Relaxed structures: P63/mmc CuAlO2(11-20) on Fm-3m ZrO2(110)

1 cell of CuAlO2(11-20) on 3 of ZrO2(110), with [1-100] along [001]; the film is strained by +3.5% and −4.6% in the plane and +0.7% along its normal. The learned potential PET-MAD placed the film on the substrate, for up to three pairs of terminations. DFT then relaxed up to 6 Å on each side of the interface, with the rest of the substrate held and the rest of the film rigid, and the same atoms of each slab alone.

The interface (26 Al, 26 Cu, 118 O and 33 Zr atoms), relaxed in r2SCAN+rVV10:
203
Lattice="0 5.0807 0 -10.7778 0 0 0 0 50.4" pbc="T T F"
O -8.981 1.227 6.534
O -5.389 1.227 6.534
O -1.796 1.227 6.534
O -8.982 3.863 6.533
O -5.389 3.863 6.533
O -1.797 3.863 6.533
Zr -7.184 5.079 6.797
Zr -3.592 5.079 6.797
Zr 0.001 5.079 6.797
Zr -8.98 2.539 8.188
Zr -5.387 2.539 8.188
Zr -1.795 2.539 8.188
O -7.184 1.272 8.37
O -3.592 1.272 8.37
O 0.001 1.272 8.37
O -10.776 3.796 8.369
O -7.184 3.796 8.369
O -3.591 3.796 8.369
Zr -7.186 0 10.237
Zr -3.593 0 10.237
Zr 0 0 10.237
O -8.981 1.271 10.164
O -5.388 1.271 10.164
O -1.796 1.271 10.164
O -8.981 3.819 10.164
O -5.389 3.819 10.164
O -1.796 3.819 10.164
O -7.185 1.27 11.953
O -3.593 1.27 11.953
O 0 1.27 11.953
Zr -8.982 2.54 11.953
Zr -5.389 2.54 11.953
Zr -1.796 2.54 11.953
O -7.185 3.811 11.953
O -3.593 3.811 11.953
O 0 3.811 11.953
Zr -7.185 0 13.749
Zr -3.593 0 13.749
Zr 0 0 13.749
O -8.982 1.27 13.749
O -5.389 1.27 13.749
O -1.796 1.27 13.749
O -8.982 3.811 13.749
O -5.389 3.811 13.749
O -1.796 3.811 13.749
O -7.185 1.27 15.545
O -3.593 1.27 15.545
O 0 1.27 15.545
Zr -8.982 2.54 15.545
Zr -5.389 2.54 15.545
Zr -1.796 2.54 15.545
O -7.185 3.811 15.545
O -3.593 3.811 15.545
O 0 3.811 15.545
Zr -7.185 0 17.342
Zr -3.593 0 17.342
Zr 0 0 17.342
O -8.982 1.27 17.342
O -5.389 1.27 17.342
O -1.796 1.27 17.342
O -8.982 3.811 17.342
O -5.389 3.811 17.342
O -1.796 3.811 17.342
O -7.185 1.27 19.138
O -3.593 1.27 19.138
O 0 1.27 19.138
Zr -8.982 2.54 19.138
Zr -5.389 2.54 19.138
Zr -1.796 2.54 19.138
O -7.185 3.811 19.138
O -3.593 3.811 19.138
O 0 3.811 19.138
O -5.352 4.005 20.817
Zr -7.137 0.002 20.909
Zr -3.602 0.016 20.904
Zr -0.063 0.034 20.921
O -9.035 1.331 20.889
O -8.944 3.882 20.941
O -5.455 1.435 21.012
O -1.697 1.449 20.979
O -1.85 3.97 20.954
Zr -8.939 2.576 22.604
O -10.76 3.674 22.616
O -7.054 3.653 22.628
O -3.51 1.12 22.712
O -7.399 1.097 22.82
O -3.678 3.647 22.755
O -10.741 1.19 22.915
Zr -5.377 2.456 22.902
Zr -1.847 2.58 22.917
O -1.717 4.217 24.238
O -8.887 3.817 24.257
O -5.424 1.181 24.446
Zr -10.549 4.917 24.392
Zr -3.65 5.023 24.44
Zr -7.109 4.936 24.464
O -5.415 3.773 24.648
O -2.299 1.643 24.874
O -9.028 1.158 25.098
O -7.238 0.172 26.611
O -3.632 0.241 26.588
Al -2.617 1.854 26.648
Al -8.387 1.704 26.694
O -9.088 3.357 26.776
O -1.818 3.454 26.779
Cu -0.066 3.463 26.812
Cu -5.436 0.26 26.989
O -7.248 2.561 28.031
O -3.674 2.659 28.022
Al -8.132 4.255 28.021
Al -2.763 4.352 28.009
O -9.076 0.832 28.13
O -1.842 0.948 28.067
Cu -5.461 2.613 28.075
Cu -0.074 0.853 28.185
O -7.239 0.037 29.491
Cu -5.445 0.058 29.526
O -3.651 0.099 29.481
Al -8.129 1.742 29.507
Al -2.766 1.802 29.488
O -9.039 3.423 29.523
O -1.86 3.479 29.51
Cu -0.061 3.449 29.553
O -9.04 0.905 30.936
O -1.851 0.934 30.922
Cu -0.057 0.923 30.946
O -7.232 2.591 30.933
Cu -5.445 2.605 30.938
O -3.658 2.623 30.927
Al -8.142 4.289 30.923
Al -2.749 4.319 30.919
O -7.237 0.059 32.358
Cu -5.444 0.063 32.355
O -3.652 0.077 32.357
Al -8.138 1.76 32.358
Al -2.75 1.764 32.357
O -9.04 3.463 32.358
O -1.849 3.452 32.357
Cu -0.056 3.46 32.355
O -9.04 0.923 33.785
O -1.849 0.912 33.784
Cu -0.056 0.919 33.782
O -7.237 2.599 33.785
Cu -5.444 2.603 33.783
O -3.652 2.617 33.784
Al -8.138 4.3 33.785
Al -2.75 4.304 33.784
O -7.237 0.059 35.212
Cu -5.444 0.063 35.21
O -3.652 0.077 35.211
Al -8.138 1.76 35.212
Al -2.75 1.764 35.211
O -9.04 3.463 35.212
O -1.849 3.452 35.211
Cu -0.056 3.46 35.209
O -9.04 0.923 36.64
O -1.849 0.912 36.639
Cu -0.056 0.919 36.637
O -7.237 2.599 36.64
Cu -5.444 2.603 36.637
O -3.652 2.617 36.638
Al -8.138 4.3 36.639
Al -2.75 4.304 36.639
O -7.237 0.059 38.067
Cu -5.444 0.063 38.064
O -3.652 0.077 38.065
Al -8.138 1.76 38.067
Al -2.75 1.764 38.066
O -9.04 3.463 38.067
O -1.849 3.452 38.066
Cu -0.056 3.46 38.064
O -9.04 0.913 39.482
O -1.847 0.914 39.48
Cu -0.055 0.914 39.476
O -7.237 2.607 39.48
Cu -5.444 2.604 39.477
O -3.652 2.611 39.481
Al -8.138 4.3 39.524
Al -2.749 4.303 39.521
O -7.239 0.072 40.947
Cu -5.444 0.069 40.928
O -3.649 0.073 40.946
Al -8.138 1.76 40.878
Al -2.749 1.762 40.877
O -9.038 3.448 40.949
O -1.851 3.449 40.945
Cu -0.056 3.452 40.929
O -9.06 0.865 42.31
O -1.827 0.865 42.308
Cu -0.055 0.893 42.263
Cu -5.443 2.619 42.267
O -7.215 2.654 42.309
O -3.671 2.655 42.309
Al -8.137 4.3 42.503
Al -2.748 4.3 42.5
Al -8.138 1.76 43.567
Al -2.748 1.76 43.566
Cu -5.443 0.287 43.831
Cu -0.055 3.236 43.834
O -7.268 0.265 43.862
O -3.619 0.265 43.859
O -9.009 3.253 43.86
O -1.879 3.254 43.862

The strained slab of P63/mmc CuAlO2(11-20) alone (26 Al, 26 Cu and 52 O atoms), relaxed in r2SCAN+rVV10:
104
Lattice="0 5.0807 0 -10.7778 0 0 0 0 30.72" pbc="T T F"
O -7.27 0.274 6.708
Cu -5.446 0.283 6.747
O -3.621 0.276 6.708
O -9.01 3.259 6.709
O -1.881 3.261 6.708
Cu -0.057 3.252 6.746
Al -8.141 1.766 7.008
Al -2.751 1.768 7.007
Al -8.141 4.307 8.072
Al -2.752 4.309 8.071
O -9.063 0.873 8.263
O -1.83 0.875 8.262
Cu -0.057 0.909 8.32
Cu -5.446 2.621 8.319
O -7.219 2.659 8.263
O -3.674 2.661 8.262
O -7.241 0.078 9.62
Cu -5.447 0.078 9.631
O -3.652 0.081 9.619
O -9.041 3.454 9.619
O -1.852 3.457 9.619
Cu -0.058 3.458 9.632
Al -8.141 1.766 9.694
Al -2.752 1.769 9.693
O -9.042 0.918 11.087
O -1.85 0.919 11.086
Cu -0.057 0.921 11.101
O -7.24 2.614 11.087
Cu -5.447 2.613 11.101
O -3.654 2.619 11.085
Al -8.142 4.306 11.051
Al -2.753 4.31 11.051
O -7.24 0.065 12.507
Cu -5.447 0.069 12.504
O -3.654 0.083 12.505
Al -8.141 1.766 12.507
Al -2.753 1.77 12.505
O -9.043 3.469 12.507
O -1.852 3.458 12.506
Cu -0.058 3.466 12.504
O -9.043 0.929 13.934
O -1.852 0.918 13.933
Cu -0.058 0.925 13.931
O -7.24 2.605 13.934
Cu -5.447 2.609 13.931
O -3.654 2.623 13.932
Al -8.141 4.306 13.934
Al -2.753 4.31 13.933
O -7.24 0.065 15.361
Cu -5.447 0.069 15.358
O -3.654 0.083 15.36
Al -8.141 1.766 15.361
Al -2.753 1.77 15.36
O -9.043 3.469 15.361
O -1.852 3.458 15.36
Cu -0.058 3.466 15.358
O -9.043 0.929 16.788
O -1.852 0.918 16.787
Cu -0.058 0.925 16.785
O -7.24 2.605 16.788
Cu -5.447 2.609 16.785
O -3.654 2.623 16.787
Al -8.141 4.306 16.788
Al -2.753 4.31 16.787
O -7.24 0.065 18.215
Cu -5.447 0.069 18.213
O -3.654 0.083 18.214
Al -8.141 1.766 18.215
Al -2.753 1.77 18.214
O -9.043 3.469 18.215
O -1.852 3.458 18.214
Cu -0.058 3.466 18.212
O -9.042 0.919 19.63
O -1.85 0.92 19.629
Cu -0.057 0.92 19.624
O -7.239 2.613 19.629
Cu -5.447 2.61 19.625
O -3.655 2.618 19.63
Al -8.141 4.306 19.672
Al -2.752 4.309 19.67
Al -8.141 1.766 21.026
Al -2.752 1.768 21.025
O -7.242 0.078 21.096
Cu -5.447 0.075 21.077
O -3.652 0.079 21.094
O -9.041 3.454 21.097
O -1.854 3.455 21.094
Cu -0.058 3.458 21.077
Cu -0.058 0.899 22.411
Cu -5.446 2.625 22.416
O -9.063 0.871 22.459
O -1.83 0.871 22.457
O -7.218 2.66 22.458
O -3.674 2.661 22.457
Al -2.751 4.306 22.649
Al -8.14 4.306 22.651
Al -8.141 1.766 23.715
Al -2.751 1.766 23.714
O -7.27 0.271 24.011
Cu -5.446 0.293 23.98
O -3.622 0.271 24.007
Cu -0.057 3.242 23.982
O -9.011 3.259 24.008
O -1.881 3.26 24.011
